Relaxed point defects in SnGeSi6 (R3m)

Each is one defect in a periodic cell, named by the atoms that it adds and removes. Nearby atoms may have rearranged, and its site needn't be the most stable one. Unless it was free, the lattice is the bulk crystal's, which may come from another functional.

One interstitial Sn atom (Ge6Si36Sn7, charge +2), loosely relaxed in r2SCAN:
49
Lattice="0 -9.1622 -3.2319 7.9347 4.5811 -3.2319 3.9673 -6.8716 9.6956" pbc="T T T"
Sn 7.879 -4.569 -5.237
Si 5.82 -5.755 -4.408
Si 7.938 -2.175 -4.427
Si 1.932 -5.691 -2.057
Si 3.879 -9.116 -2.043
Si 5.922 -5.688 -2.036
Si 7.889 -2.285 -2.046
Sn 3.899 -2.249 -2.041
Si 5.862 1.174 -1.944
Ge 3.915 -6.824 -1.356
Ge 7.857 0.017 -1.34
Si 7.908 -6.75 -1.249
Si 1.864 -3.496 -1.199
Si 5.97 -3.446 -1.244
Si 3.897 0.12 -1.18
Si 7.909 -7.004 1.114
Si 10.012 -3.357 1.108
Si 5.606 -3.232 1.075
Si 1.918 -10.274 1.151
Si 5.918 -10.284 1.162
Sn 3.937 -6.833 1.189
Si 1.892 -3.396 1.176
Sn 7.891 0.005 1.208
Ge 3.917 -11.431 1.817
Sn 7.694 -4.438 1.827
Si 9.858 -8.188 1.975
Si 1.869 -8.055 1.983
Si 5.995 -8.068 1.998
Si 3.832 -4.449 2.014
Si 2.023 -1.175 2.02
Si 9.99 -1.178 1.999
Si 5.769 -1.092 2.026
Si 7.888 -11.276 2.06
Ge 9.819 -5.741 2.804
Sn 4.027 -11.486 4.358
Si 7.914 -11.448 4.425
Si 5.977 -7.965 4.359
Si 9.933 -8.033 4.432
Si 3.924 -4.576 4.386
Si 9.883 -1.23 4.36
Sn 7.832 -4.536 4.621
Ge 7.918 -9.141 5.107
Si 4.048 -9.032 5.22
Si 6.051 -12.662 5.273
Si 5.758 -5.791 5.288
Si 9.992 -5.768 5.374
Si 3.974 -9.168 7.657
Si 5.919 -5.716 7.652
Ge 3.94 -6.878 8.373

One interstitial Sn atom (Ge6Si36Sn7, charge +4), relaxed in r2SCAN:
49
Lattice="0 -9.1622 -3.2319 7.9347 4.5811 -3.2319 3.9673 -6.8716 9.6956" pbc="T T T"
Sn 7.931 -4.561 -5.239
Si 5.896 -5.791 -4.394
Si 7.944 -2.181 -4.421
Si 3.825 -9.117 -2.099
Si 7.928 -2.344 -2.073
Si 1.942 -5.702 -2.025
Si 5.954 -5.732 -2.029
Sn 3.955 -2.297 -1.985
Si 5.913 1.168 -2.033
Ge 7.939 -0.04 -1.429
Ge 3.94 -6.841 -1.347
Si 6.041 -3.495 -1.254
Si 1.886 -3.497 -1.197
Si 3.95 0.11 -1.234
Si 7.93 -6.715 -1.147
Si 5.843 -3.47 1.102
Si 10.02 -3.457 1.123
Sn 7.895 0.103 1.127
Si 1.95 -10.294 1.187
Si 7.95 -7.074 1.19
Sn 3.957 -6.891 1.195
Si 1.989 -3.417 1.174
Si 5.893 -10.262 1.253
Si 10.003 -10.257 1.255
Ge 7.923 -4.733 1.758
Ge 3.918 -11.44 1.924
Si 1.886 -8.071 1.997
Si 3.92 -4.494 1.998
Si 2.05 -1.215 2.05
Si 5.699 -1.158 1.995
Si 10.152 -1.151 2.021
Si 6.012 -8.056 2.082
Si 9.882 -8.059 2.095
Si 7.954 -11.296 2.216
Sn 7.921 -2.309 2.822
Si 4.04 -4.52 4.348
Si 5.936 -8 4.441
Sn 4 -11.439 4.471
Si 9.949 -8.011 4.451
Si 7.947 -11.459 4.598
Sn 7.947 -4.661 4.576
Ge 7.939 -9.129 5.148
Si 6.035 -12.656 5.313
Si 4.001 -9.06 5.294
Si 5.798 -5.79 5.282
Si 10.094 -5.795 5.271
Si 4.005 -9.177 7.657
Si 5.97 -5.683 7.65
Ge 4.024 -6.898 8.38

One interstitial Sn atom (Ge6Si36Sn7, charge -2), loosely relaxed in r2SCAN:
49
Lattice="0 -9.1622 -3.2319 7.9347 4.5811 -3.2319 3.9673 -6.8716 9.6956" pbc="T T T"
Sn 7.82 -4.519 -5.282
Si 7.864 -2.139 -4.385
Si 5.798 -5.74 -4.348
Si 1.911 -5.76 -1.983
Si 5.914 -5.688 -1.991
Sn 3.921 -2.27 -1.956
Si 7.898 -2.27 -2.027
Si 6.002 1.216 -1.929
Ge 3.918 -6.884 -1.314
Si 1.862 -3.553 -1.19
Si 6.032 -3.441 -1.21
Ge 7.951 0.027 -1.194
Si 7.871 -6.735 -1.139
Si 4.084 0.12 -1.134
Si 1.824 -10.299 1.106
Si 9.914 -3.594 1.056
Si 5.903 -3.281 1.129
Sn 8.996 -9.735 1.197
Sn 3.911 -6.834 1.245
Si 1.947 -3.408 1.158
Si 3.935 -0.016 1.217
Si 5.79 -10.291 1.286
Si 7.804 -6.743 1.266
Sn 7.991 -0.037 1.449
Si 10.192 -1.374 1.601
Ge 3.776 -11.456 1.85
Si 1.832 -8.118 1.947
Si 3.986 -4.368 1.861
Ge 7.823 -4.43 1.923
Si 1.976 -1.18 1.976
Si 5.976 -8.045 2.095
Si 5.804 -1.153 2.116
Si 7.569 -11.473 2.286
Si 9.666 -7.614 2.371
Si 4.014 -4.543 4.189
Sn 3.887 -11.595 4.431
Si 5.824 -7.962 4.475
Sn 7.854 -4.597 4.504
Si 7.796 -11.498 4.594
Si 9.832 -7.9 4.644
Si 3.931 -9.157 5.233
Ge 7.821 -9.134 5.183
Si 5.961 -12.739 5.374
Si 5.698 -5.76 5.355
Si 9.972 -5.705 5.412
Si 3.408 -5.548 6.774
Si 3.942 -9.34 7.612
Si 6.079 -5.78 7.722
Ge 4.133 -7.098 8.333

One interstitial Sn atom (Ge6Si36Sn7, charge -4), loosely relaxed in r2SCAN:
49
Lattice="0 -9.1622 -3.2319 7.9347 4.5811 -3.2319 3.9673 -6.8716 9.6956" pbc="T T T"
Sn 7.927 -4.608 -5.228
Si 8.008 -2.196 -4.418
Si 5.917 -5.874 -4.341
Si 3.821 -8.984 -2.246
Si 7.996 -2.357 -2.065
Si 5.895 1.173 -2.106
Si 6.061 -5.78 -2.023
Si 1.993 -5.67 -2.006
Sn 4.009 -2.242 -1.857
Ge 7.873 -0.035 -1.448
Ge 4.014 -6.816 -1.298
Si 6.126 -3.554 -1.301
Si 3.901 0.241 -1.311
Si 1.893 -3.468 -1.182
Si 8.041 -6.752 -1.147
Si 6.049 -3.669 0.998
Sn 8.042 0.112 1.093
Si 2.021 -10.265 1.186
Si 9.888 -10.289 1.183
Si 8.06 -6.983 1.216
Si 1.965 -3.416 1.185
Si 10.035 -3.356 1.176
Sn 4.028 -6.823 1.283
Si 4.53 -1.891 1.638
Si 6.091 -10.226 1.769
Ge 4.005 -11.432 1.917
Ge 8.091 -4.653 1.86
Si 1.962 -8.063 2.05
Si 4.001 -4.359 2.023
Si 2.119 -1.196 2.048
Si 10.101 -1.125 1.993
Si 9.893 -8.139 2.11
Si 6.138 -7.956 2.169
Si 8.074 -11.338 2.324
Sn 6.857 -1.7 2.695
Si 4.046 -4.575 4.377
Sn 3.974 -11.425 4.497
Si 10.004 -8.01 4.465
Si 6.023 -7.916 4.517
Sn 7.98 -4.492 4.451
Si 8.049 -11.499 4.632
Si 10.063 -5.752 5.23
Si 6.08 -12.597 5.32
Ge 8.002 -9.141 5.253
Si 4.05 -8.994 5.258
Si 5.9 -5.692 5.268
Si 4.016 -9.167 7.629
Si 5.936 -5.605 7.598
Ge 3.978 -6.848 8.349

One interstitial Sn atom (Ge6Si36Sn7, charge +3, atomic moments summing to 0.5 μB), relaxed in r2SCAN:
49
Lattice="0 -9.1622 -3.2319 7.9347 4.5811 -3.2319 3.9673 -6.8716 9.6956" pbc="T T T"
Sn 7.913 -4.573 -5.236
Si 5.873 -5.791 -4.392
Si 7.941 -2.188 -4.423
Si 3.829 -9.106 -2.09
Si 7.934 -2.333 -2.069
Si 1.942 -5.702 -2.023
Si 5.951 -5.715 -2.027
Sn 3.961 -2.278 -1.983
Si 5.918 1.166 -2.035
Ge 7.938 -0.024 -1.426
Ge 3.942 -6.835 -1.337
Si 7.931 -6.714 -1.173
Si 1.895 -3.49 -1.198
Si 6.047 -3.481 -1.242
Si 3.95 0.124 -1.217
Si 5.866 -3.451 1.115
Si 10.011 -3.455 1.133
Sn 7.918 0.114 1.117
Si 1.956 -10.286 1.179
Si 5.898 -10.263 1.247
Si 9.984 -10.276 1.245
Si 7.95 -7.082 1.16
Sn 3.962 -6.873 1.209
Si 1.992 -3.408 1.17
Ge 7.934 -4.771 1.807
Ge 3.923 -11.442 1.918
Si 1.889 -8.067 2.004
Si 3.935 -4.473 2.003
Si 2.041 -1.203 2.04
Si 5.718 -1.116 1.983
Si 10.138 -1.125 1.996
Si 6.014 -8.058 2.076
Si 9.868 -8.078 2.086
Si 7.945 -11.333 2.218
Sn 7.919 -2.317 2.816
Si 5.94 -8.01 4.44
Si 9.946 -8.018 4.45
Si 4.06 -4.531 4.352
Sn 3.982 -11.448 4.467
Si 7.93 -11.47 4.591
Sn 7.954 -4.689 4.562
Ge 7.94 -9.139 5.159
Si 6.023 -12.66 5.312
Si 3.999 -9.064 5.29
Si 5.816 -5.799 5.289
Si 10.089 -5.803 5.282
Si 3.999 -9.185 7.655
Si 5.962 -5.694 7.659
Ge 4.01 -6.905 8.377

One interstitial Sn atom (Ge6Si36Sn7, charge -1, atomic moments summing to 0.3 μB), loosely relaxed in r2SCAN:
49
Lattice="0 -9.1622 -3.2319 7.9347 4.5811 -3.2319 3.9673 -6.8716 9.6956" pbc="T T T"
Sn 7.832 -4.511 -5.263
Si 5.796 -5.739 -4.372
Si 7.849 -2.124 -4.395
Si 3.936 -9.163 -2.008
Si 1.901 -5.741 -1.975
Si 5.911 -5.683 -2.002
Sn 3.911 -2.263 -1.966
Si 7.879 -2.267 -2.034
Si 5.974 1.216 -1.949
Ge 3.915 -6.868 -1.317
Ge 7.948 0.038 -1.255
Si 1.852 -3.528 -1.188
Si 6.015 -3.441 -1.204
Si 7.864 -6.73 -1.14
Si 4.076 0.121 -1.13
Si 1.825 -10.273 1.134
Si 9.896 -3.533 1.091
Si 5.903 -3.303 1.14
Si 5.77 -10.265 1.25
Sn 3.903 -6.826 1.237
Si 1.957 -3.378 1.162
Si 7.782 -6.751 1.253
Sn 7.943 0.008 1.334
Sn 9.36 -10.088 1.502
Si 10.099 -1.313 1.738
Ge 3.778 -11.44 1.855
Ge 7.834 -4.453 1.922
Si 3.97 -4.369 1.878
Si 1.821 -8.079 1.973
Si 1.988 -1.159 2.005
Si 5.958 -8.042 2.09
Si 5.813 -1.154 2.095
Si 7.468 -11.514 2.268
Si 9.637 -7.703 2.285
Si 3.967 -4.536 4.209
Sn 3.872 -11.582 4.434
Si 5.822 -8.016 4.459
Sn 7.829 -4.631 4.495
Si 7.795 -11.492 4.582
Si 9.828 -7.892 4.585
Si 3.899 -9.144 5.24
Ge 7.835 -9.139 5.169
Si 5.699 -5.823 5.318
Si 5.956 -12.704 5.387
Si 9.958 -5.7 5.393
Si 3.614 -5.485 6.7
Si 3.928 -9.322 7.613
Si 6.099 -5.743 7.714
Ge 4.143 -7.081 8.342

One interstitial Ge atom (Ge7Si36Sn6, charge -2), loosely relaxed in r2SCAN:
49
Lattice="0 -9.1622 -3.2319 7.9347 4.5811 -3.2319 3.9673 -6.8716 9.6956" pbc="T T T"
Sn 7.956 -4.564 -5.238
Si 8.064 -2.112 -4.582
Si 5.882 -5.858 -4.548
Si 6.059 -5.877 -2.208
Si 8.098 -2.286 -2.25
Si 2.027 -5.592 -2.131
Si 5.887 1.116 -2.144
Si 3.893 -8.99 -1.979
Sn 4.13 -2.361 -1.658
Si 6.341 -3.669 -1.644
Ge 7.831 -0.039 -1.367
Si 7.995 -6.893 -1.253
Ge 3.973 -6.695 -1.334
Si 3.985 0.135 -1.151
Si 1.899 -3.466 -1.145
Ge 7.094 -3.251 0.528
Si 8.031 -7.061 1.13
Si 1.978 -10.293 1.192
Sn 4.063 -6.786 1.243
Si 10.099 -3.487 1.178
Si 4.917 -2.8 1.207
Sn 7.868 -0.203 1.21
Si 1.882 -3.437 1.259
Si 5.937 -10.211 1.355
Ge 8.224 -4.827 1.863
Ge 3.954 -11.455 1.954
Si 7.943 -11.321 2.045
Si 9.891 -8.179 2.038
Si 1.966 -8.051 2.018
Si 2.095 -1.189 2.047
Si 6.115 -8.014 2.138
Si 9.999 -1.294 2.088
Si 3.752 -4.478 2.237
Si 5.664 -0.915 2.288
Si 7.988 -11.441 4.413
Si 9.976 -8.038 4.399
Sn 7.926 -4.554 4.406
Si 9.93 -1.207 4.441
Sn 4.001 -11.457 4.506
Si 6.096 -7.987 4.507
Si 3.917 -4.638 4.552
Si 6.122 -12.629 5.224
Si 10.016 -5.797 5.193
Ge 8.037 -9.164 5.33
Si 4.137 -9.047 5.274
Si 5.882 -5.769 5.306
Si 4.016 -9.187 7.639
Si 6.001 -5.715 7.666
Ge 4.002 -6.901 8.359

One interstitial Ge atom (Ge7Si36Sn6, charge -1, atomic moments summing to 0.4 μB), loosely relaxed in r2SCAN:
49
Lattice="0 -9.1622 -3.2319 7.9347 4.5811 -3.2319 3.9673 -6.8716 9.6956" pbc="T T T"
Sn 7.986 -4.576 -5.239
Si 5.905 -5.857 -4.55
Si 8.07 -2.126 -4.574
Si 6.075 -5.851 -2.214
Si 8.137 -2.281 -2.247
Si 2.031 -5.599 -2.125
Si 5.887 1.112 -2.133
Si 3.938 -8.989 -1.987
Si 6.34 -3.616 -1.678
Sn 4.107 -2.341 -1.739
Ge 7.826 -0.052 -1.37
Ge 3.992 -6.69 -1.345
Si 8.005 -6.865 -1.25
Si 1.899 -3.468 -1.154
Si 3.983 0.138 -1.155
Ge 6.72 -3.586 0.605
Si 8.053 -7.027 1.138
Si 2.001 -10.299 1.179
Sn 4.095 -6.772 1.228
Si 10.138 -3.455 1.152
Si 4.697 -2.728 1.248
Sn 7.896 -0.156 1.206
Si 5.966 -10.212 1.347
Si 1.88 -3.444 1.25
Ge 8.289 -4.779 1.881
Ge 3.976 -11.447 1.953
Si 9.905 -8.169 2.038
Si 2.016 -8.057 1.99
Si 2.137 -1.195 2.035
Si 7.952 -11.322 2.061
Si 6.135 -8.004 2.129
Si 9.995 -1.286 2.1
Si 3.705 -4.511 2.286
Si 5.725 -0.941 2.271
Si 7.999 -11.447 4.425
Si 9.985 -8.031 4.404
Sn 7.931 -4.551 4.419
Si 9.926 -1.206 4.45
Sn 4.014 -11.458 4.5
Si 6.085 -7.981 4.495
Si 3.915 -4.633 4.587
Si 6.128 -12.627 5.231
Si 10.021 -5.792 5.203
Ge 8.034 -9.16 5.289
Si 4.135 -9.053 5.275
Si 5.885 -5.769 5.309
Si 4.01 -9.176 7.646
Si 6.001 -5.707 7.67
Ge 4.005 -6.891 8.362

One interstitial Si atom (Ge6Si37Sn6, charge +4), loosely relaxed in r2SCAN:
49
Lattice="0 -9.1622 -3.2319 7.9347 4.5811 -3.2319 3.9673 -6.8716 9.6956" pbc="T T T"
Sn 7.932 -4.593 -5.215
Si 5.861 -5.764 -4.38
Si 8.006 -2.179 -4.387
Si 2.011 -5.718 -1.995
Si 5.978 -5.734 -2.006
Si 7.937 -2.327 -2.008
Si 3.933 -9.228 -1.865
Sn 3.978 -2.287 -1.848
Si 5.843 1.081 -1.719
Ge 4 -6.886 -1.282
Ge 7.94 -0.032 -1.316
Si 7.965 -6.743 -1.221
Si 1.834 -3.506 -1.181
Si 6.099 -3.537 -1.121
Si 3.885 0.071 -0.951
Si 7.978 -6.942 1.114
Si 10.065 -3.387 1.128
Si 1.976 -10.303 1.213
Si 5.982 -10.274 1.219
Si 1.977 -3.405 1.205
Sn 3.973 -6.852 1.269
Si 5.958 -3.444 1.291
Sn 7.926 0.007 1.272
Ge 3.983 -11.437 1.894
Si 9.877 -8.086 1.896
Ge 8.202 -4.698 1.932
Si 1.907 -8.087 2.016
Si 6.102 -8.035 1.976
Si 10.017 -1.204 2.011
Si 7.984 -11.177 2.128
Si 3.957 -4.47 2.07
Si 2.045 -1.218 2.106
Si 5.881 -1.219 2.094
Si 9.974 -5.604 3.771
Si 10.035 -8.073 4.291
Si 6.039 -7.906 4.31
Sn 4.046 -11.415 4.437
Si 3.934 -4.561 4.433
Si 9.952 -1.162 4.362
Si 7.97 -11.443 4.494
Sn 7.735 -4.432 4.624
Si 4.14 -8.97 5.123
Ge 7.957 -9.011 5.241
Si 6.073 -12.627 5.334
Si 5.746 -5.813 5.345
Si 9.08 -6.444 5.827
Si 4.108 -9.058 7.466
Si 5.985 -5.714 7.739
Ge 3.959 -6.855 8.396

One interstitial Si atom (Ge6Si37Sn6, charge -2), loosely relaxed in r2SCAN:
49
Lattice="0 -9.1622 -3.2319 7.9347 4.5811 -3.2319 3.9673 -6.8716 9.6956" pbc="T T T"
Sn 7.951 -4.559 -5.238
Si 8.059 -2.11 -4.573
Si 5.879 -5.853 -4.544
Si 6.057 -5.889 -2.205
Si 8.087 -2.291 -2.237
Si 2.025 -5.595 -2.123
Si 5.887 1.122 -2.144
Si 3.889 -8.997 -1.976
Si 6.35 -3.687 -1.608
Sn 4.142 -2.367 -1.649
Ge 7.831 -0.036 -1.368
Si 7.99 -6.915 -1.256
Ge 3.97 -6.703 -1.326
Si 1.903 -3.462 -1.145
Si 3.987 0.13 -1.148
Si 7.113 -3.262 0.503
Si 8.02 -7.057 1.129
Si 1.968 -10.296 1.197
Si 10.092 -3.487 1.185
Si 4.997 -2.835 1.204
Sn 7.857 -0.23 1.205
Sn 4.051 -6.797 1.252
Si 1.884 -3.433 1.257
Si 5.933 -10.21 1.358
Ge 8.196 -4.809 1.84
Ge 3.949 -11.455 1.954
Si 7.939 -11.318 2.046
Si 9.884 -8.169 2.041
Si 1.951 -8.057 2.028
Si 6.11 -8.016 2.146
Si 10 -1.292 2.086
Si 2.084 -1.187 2.052
Si 3.761 -4.473 2.222
Si 5.657 -0.924 2.292
Si 7.983 -11.44 4.414
Si 9.973 -8.034 4.402
Sn 7.919 -4.547 4.391
Si 9.926 -1.2 4.44
Sn 3.999 -11.457 4.507
Si 6.095 -7.985 4.514
Si 3.918 -4.636 4.542
Si 6.119 -12.628 5.23
Si 10.009 -5.79 5.188
Ge 8.037 -9.165 5.334
Si 4.135 -9.048 5.277
Si 5.882 -5.765 5.307
Si 4.015 -9.184 7.642
Si 6.002 -5.714 7.669
Ge 4 -6.896 8.359

One interstitial Si atom (Ge6Si37Sn6, charge -1, atomic moments summing to 0.3 μB), loosely relaxed in r2SCAN:
49
Lattice="0 -9.1622 -3.2319 7.9347 4.5811 -3.2319 3.9673 -6.8716 9.6956" pbc="T T T"
Sn 7.98 -4.576 -5.24
Si 8.066 -2.127 -4.578
Si 5.9 -5.85 -4.539
Si 8.133 -2.282 -2.254
Si 6.075 -5.854 -2.2
Si 2.03 -5.599 -2.122
Si 5.885 1.117 -2.13
Si 3.933 -8.996 -1.984
Sn 4.122 -2.351 -1.733
Si 6.36 -3.623 -1.63
Ge 7.827 -0.051 -1.373
Si 8 -6.89 -1.254
Ge 3.989 -6.696 -1.34
Si 3.985 0.13 -1.151
Si 1.904 -3.465 -1.15
Si 6.775 -3.47 0.6
Si 8.04 -7.02 1.135
Si 1.991 -10.306 1.184
Sn 4.087 -6.79 1.232
Si 10.132 -3.465 1.159
Si 4.746 -2.776 1.241
Sn 7.885 -0.19 1.203
Si 5.963 -10.216 1.35
Si 1.884 -3.444 1.254
Ge 8.241 -4.753 1.85
Ge 3.971 -11.451 1.952
Si 9.896 -8.156 2.041
Si 2.007 -8.063 1.994
Si 2.126 -1.194 2.039
Si 7.948 -11.326 2.061
Si 6.132 -8.01 2.134
Si 9.996 -1.292 2.101
Si 3.707 -4.524 2.28
Si 5.709 -0.959 2.273
Si 7.996 -11.446 4.426
Si 9.981 -8.029 4.408
Sn 7.926 -4.55 4.401
Sn 4.013 -11.462 4.5
Si 6.083 -7.984 4.5
Si 9.919 -1.199 4.451
Si 3.914 -4.637 4.584
Si 6.128 -12.631 5.233
Si 10.016 -5.788 5.201
Ge 8.034 -9.162 5.295
Si 4.132 -9.058 5.279
Si 5.885 -5.769 5.309
Si 4.01 -9.174 7.65
Si 6.004 -5.712 7.672
Ge 4.001 -6.886 8.361

Sn in place of one Ge atom (Ge11Si72Sn13, charge +2), relaxed in r2SCAN:
96
Lattice="3.9673 -2.2905 -12.9274 -3.9673 -11.4527 -6.4637 -11.902 6.8716 0" pbc="T T T"
Si -1.958 -10.303 -18.174
Si -7.932 -6.895 -18.166
Si -0.003 -11.344 -17.316
Si -6.049 -8.071 -17.322
Si -5.926 -8.009 -14.946
Si -1.998 -8.009 -14.945
Si -11.899 -4.606 -14.938
Sn -7.914 -4.573 -14.923
Si -3.96 -4.611 -14.947
Sn 0.002 -4.583 -14.909
Si -9.893 -1.135 -14.945
Si -5.96 -1.142 -14.946
Ge 0 -9.159 -14.238
Ge -3.967 -2.295 -14.235
Si -3.971 -9.048 -14.089
Si -9.996 -5.768 -14.11
Si -5.855 -5.779 -14.093
Si -2.079 -5.779 -14.089
Si 2.072 -5.779 -14.09
Si -7.937 -2.177 -14.092
Si -9.777 -5.653 -11.752
Si -3.979 -9.165 -11.711
Si -5.936 -5.708 -11.717
Si -1.946 -5.717 -11.714
Sn -11.901 -2.297 -11.679
Si -7.918 -2.3 -11.72
Sn -3.959 -2.293 -11.675
Si 0.006 -2.32 -11.71
Si -1.988 1.146 -11.707
Si -9.93 1.154 -11.713
Si -5.932 1.151 -11.702
Sn -7.933 4.579 -11.675
Ge -3.955 -6.857 -11.004
Ge -7.936 0.003 -11.007
Ge 0.001 -0.003 -11.009
Si -2.105 -10.326 -10.858
Si -7.895 -6.754 -10.859
Si 0.003 -6.765 -10.858
Si -9.81 -3.458 -10.859
Si -6.048 -3.482 -10.858
Si -1.889 -3.49 -10.858
Si 1.887 -3.489 -10.853
Si -3.97 0.111 -10.858
Si -5.863 3.383 -10.856
Si -7.925 -6.897 -8.481
Si -13.868 -3.426 -8.48
Si -9.928 -3.432 -8.482
Si -5.924 -3.432 -8.483
Si -1.999 -3.43 -8.482
Si -11.901 -0.031 -8.481
Sn -7.932 -0.023 -8.459
Si -3.964 -0.031 -8.482
Sn -0.011 0.005 -8.459
Si -9.898 3.44 -8.475
Si -5.961 3.439 -8.479
Sn -3.966 -6.875 -8.446
Ge -7.932 -4.582 -7.771
Ge -0.004 -4.585 -7.774
Ge -3.965 2.287 -7.774
Si -6.048 -8.071 -7.624
Si -1.896 -8.069 -7.626
Si -3.97 -4.473 -7.625
Si -11.908 -4.45 -7.607
Si -10.019 -1.201 -7.628
Si -5.858 -1.205 -7.629
Si -2.084 -1.2 -7.625
Si 2.055 -1.188 -7.648
Si -7.938 2.378 -7.647
Si -9.905 -1.159 -5.256
Si -5.961 -1.169 -5.253
Si -7.929 2.127 -5.289
Si -10.045 5.798 -5.289
Sn -7.93 -4.589 -5.211
Si -3.96 -4.623 -5.249
Si -13.901 -1.142 -5.249
Si -1.991 -1.139 -5.247
Sn -11.897 2.291 -5.216
Sn -3.972 2.292 -5.215
Ge -11.908 -2.294 -4.544
Ge -3.977 -2.312 -4.54
Sn -7.934 4.578 -4.541
Si -5.858 -5.784 -4.394
Si -2.075 -5.783 -4.395
Si -7.944 -2.184 -4.395
Si -0.045 -2.177 -4.395
Si -9.846 1.06 -4.396
Si -6.032 1.051 -4.395
Si -1.9 1.095 -4.397
Si -5.927 1.146 -2.018
Si -1.999 1.152 -2.02
Si -11.904 4.556 -2.017
Sn -7.93 4.577 -1.853
Ge -0.004 0 -1.307
Si -3.97 0.11 -1.16
Si -10.037 3.374 -1.143
Si -5.841 3.371 -1.146

Sn in place of one Ge atom (Ge11Si72Sn13, charge +1, atomic moments summing to 0.6 μB), loosely relaxed in r2SCAN:
96
Lattice="3.9673 -2.2905 -12.9274 -3.9673 -11.4527 -6.4637 -11.902 6.8716 0" pbc="T T T"
Si -1.96 -10.301 -18.18
Si -7.933 -6.893 -18.169
Si 0 -11.347 -17.329
Si -6.043 -8.071 -17.331
Si -5.929 -8.006 -14.95
Si -3.96 -4.607 -14.951
Si -9.896 -1.137 -14.95
Si -5.966 -1.138 -14.95
Si -2.002 -8.006 -14.949
Si -11.898 -4.606 -14.947
Sn -7.913 -4.571 -14.927
Sn 0.004 -4.584 -14.916
Ge -0.001 -9.162 -14.246
Ge -3.965 -2.292 -14.243
Si -3.969 -9.051 -14.101
Si -9.989 -5.766 -14.12
Si -5.85 -5.778 -14.101
Si -2.073 -5.779 -14.1
Si 2.076 -5.782 -14.099
Si -7.933 -2.179 -14.101
Si -9.777 -5.651 -11.755
Si -3.982 -9.165 -11.72
Si -5.944 -5.705 -11.72
Si -1.951 -5.715 -11.72
Sn -11.899 -2.292 -11.684
Si -7.916 -2.298 -11.724
Sn -3.956 -2.29 -11.682
Si 0.005 -2.316 -11.715
Si -1.992 1.15 -11.712
Si -9.936 1.158 -11.718
Si -5.934 1.151 -11.706
Sn -7.929 4.578 -11.679
Ge -3.956 -6.858 -11.014
Ge -7.935 0.004 -11.017
Ge 0.002 -0.001 -11.013
Si -2.1 -10.319 -10.866
Si -7.891 -6.762 -10.867
Si 0.004 -6.765 -10.867
Si -9.803 -3.456 -10.868
Si -6.037 -3.481 -10.868
Si -1.885 -3.491 -10.865
Si 1.893 -3.487 -10.865
Si -3.965 0.108 -10.867
Si -5.857 3.38 -10.862
Si -7.926 -6.896 -8.484
Sn -3.962 -6.874 -8.452
Si -13.869 -3.425 -8.483
Si -9.932 -3.427 -8.486
Si -5.926 -3.431 -8.488
Si -2.002 -3.425 -8.485
Si -11.899 -0.026 -8.486
Sn -7.933 -0.024 -8.464
Si -3.967 -0.027 -8.487
Sn -0.007 0.004 -8.459
Si -9.896 3.443 -8.484
Si -5.968 3.445 -8.481
Ge -7.932 -4.582 -7.779
Ge -0.001 -4.582 -7.782
Ge -3.965 2.289 -7.783
Si 2.064 -1.192 -7.651
Si -7.936 2.372 -7.657
Si -6.039 -8.069 -7.634
Si -1.89 -8.07 -7.635
Si -11.904 -4.453 -7.614
Si -3.966 -4.476 -7.635
Si -10.014 -1.201 -7.637
Si -5.856 -1.207 -7.637
Si -2.08 -1.197 -7.638
Si -3.963 -4.617 -5.255
Si -9.904 -1.16 -5.26
Si -5.966 -1.161 -5.256
Si -13.905 -1.137 -5.254
Si -1.99 -1.133 -5.257
Si -7.931 2.129 -5.293
Si -10.058 5.807 -5.289
Sn -7.93 -4.591 -5.218
Sn -11.899 2.288 -5.22
Sn -3.97 2.292 -5.222
Ge -11.906 -2.294 -4.553
Ge -3.974 -2.307 -4.55
Sn -7.936 4.58 -4.545
Si -5.854 -5.785 -4.402
Si -2.073 -5.781 -4.404
Si -7.938 -2.192 -4.404
Si -0.047 -2.183 -4.402
Si -9.843 1.056 -4.405
Si -6.024 1.055 -4.403
Si -1.898 1.095 -4.402
Si -5.926 1.147 -2.021
Si -2.004 1.156 -2.021
Si -11.905 4.559 -2.019
Sn -7.931 4.58 -1.861
Ge -0.003 0.001 -1.313
Si -3.965 0.103 -1.17
Si -10.029 3.375 -1.152
Si -5.839 3.37 -1.156
